Relaxed structures: Si/Si0.46875Ge0.40625Sn0.125 on Ge0.99Sn0.01(001)

Each layer is strained to the substrate's lattice, and an alloy is one quasirandom cell.

Bulk Si0.46875Ge0.40625Sn0.125, strained in its (001) plane (13 Ge, 15 Si and 4 Sn atoms), relaxed in r2SCAN+rVV10:
32
Lattice="8.003 0 0 0 8.003 0 0 0 11.2884" pbc="T T T"
Si 7.906 4.001 0.55
Si -0.001 0.016 0.666
Si 4.111 3.858 0.653
Ge 3.982 0.13 0.772
Si 6.057 0.118 2.014
Si 6.043 3.865 1.972
Si 1.927 0.053 2.097
Sn 1.973 3.972 2.062
Sn 6.088 5.985 3.378
Ge 6.068 1.997 3.513
Ge 1.902 6.126 3.495
Ge 1.952 1.901 3.624
Ge 4.025 1.97 4.968
Si 7.992 2.006 4.983
Ge 0.047 6.001 5.047
Sn 3.944 6.035 5.02
Si 0.012 3.948 6.34
Ge 7.994 0.062 6.411
Ge 4.013 0.093 6.54
Ge 3.992 3.912 6.457
Si 1.965 0.018 7.823
Si 6.041 0.03 7.824
Ge 1.935 3.975 7.794
Ge 6.068 3.967 7.793
Si 1.872 6.02 9.12
Si 6.126 6.04 9.091
Ge 2.004 1.976 9.216
Si 6.007 1.958 9.189
Si 4.033 1.991 10.54
Sn 4.018 6.001 10.545
Ge 7.977 1.979 10.562
Si 7.978 6.033 10.556

A superlattice of the two layers (19 Ge, 70 Si and 7 Sn atoms), relaxed in r2SCAN:
96
Lattice="8.003 0 0 0 8.003 0 0 0 32.7057" pbc="T T T"
Si 7.992 0.038 0.686
Si 3.99 3.883 0.73
Si 0.019 3.964 0.653
Si 4.019 0.115 0.776
Si 1.986 0.044 2.018
Si 6.024 0.023 2.037
Si 1.988 3.954 2.015
Si 6.021 3.977 1.987
Si 6.028 2.01 3.347
Si 2.002 6 3.285
Si 6.006 5.992 3.298
Si 1.978 2 3.368
Si 4.007 2.004 4.635
Si 0.004 5.998 4.614
Si 4.002 5.998 4.61
Si 8 2.005 4.677
Si 4.003 4.006 5.938
Si 4.005 7.998 5.933
Si 8.002 7.991 5.949
Si 0.001 4.013 5.954
Si 2.005 7.998 7.25
Si 2.005 4.006 7.251
Si 6.001 4.008 7.256
Si 6 7.996 7.254
Si 2.003 2.003 8.557
Si 6.002 2 8.563
Si 2.005 6 8.561
Si 6 6.002 8.567
Si 0.005 2.002 9.873
Si 3.998 2.004 9.874
Si 0.002 6.001 9.867
Si 4.001 6 9.87
Si 4.003 4.009 11.188
Si 8.002 4.007 11.185
Si 0.008 7.997 11.177
Si 3.995 7.996 11.172
Si 2 4.014 12.495
Si 6.003 4.008 12.503
Si 2.006 7.99 12.499
Si 5.999 7.999 12.461
Si 2.006 2.003 13.775
Si 5.997 1.976 13.775
Si 2 5.999 13.842
Si 6.004 6.029 13.802
Si 0.004 1.984 15.059
Si 3.998 2.004 15.084
Si 4.024 5.999 15.138
Si 7.981 6.023 15.146
Si 4.099 3.976 16.392
Si 7.909 3.957 16.354
Ge 3.98 0.027 16.505
Si 0.009 0.053 16.454
Si 6.022 3.872 17.737
Si 6.048 0.118 17.771
Sn 1.985 3.986 17.844
Si 1.939 0.039 17.869
Sn 6.101 5.989 19.139
Ge 6.032 1.997 19.267
Ge 1.885 6.129 19.28
Ge 1.975 1.898 19.38
Ge 4.021 1.968 20.748
Si 7.988 2.007 20.714
Ge 0.038 6.002 20.826
Sn 3.949 6.038 20.773
Si 0.008 3.94 22.092
Ge 7.99 0.073 22.166
Ge 3.992 3.918 22.217
Ge 4.013 0.086 22.305
Ge 1.931 3.975 23.545
Ge 6.069 3.964 23.548
Si 1.962 0.019 23.576
Si 6.041 0.033 23.583
Si 6.128 6.04 24.841
Si 6.005 1.96 24.944
Si 1.868 6.02 24.868
Ge 2.004 1.976 24.965
Si 4.032 1.994 26.287
Ge 7.976 1.978 26.312
Sn 4.017 5.999 26.289
Si 7.978 6.034 26.303
Si 7.907 4.004 27.58
Si -0.001 0.013 27.702
Si 4.111 3.856 27.688
Ge 3.983 0.131 27.799
Si 6.054 0.115 29.044
Si 6.048 3.867 29
Si 1.931 0.052 29.124
Sn 1.97 3.97 29.092
Sn 6.075 5.983 30.408
Ge 6.076 1.997 30.532
Ge 1.91 6.126 30.518
Ge 1.943 1.898 30.649
Ge 4.029 1.976 31.97
Si 7.988 1.985 32.023
Ge 0.049 6.019 32.056
Sn 3.938 6.021 32.067
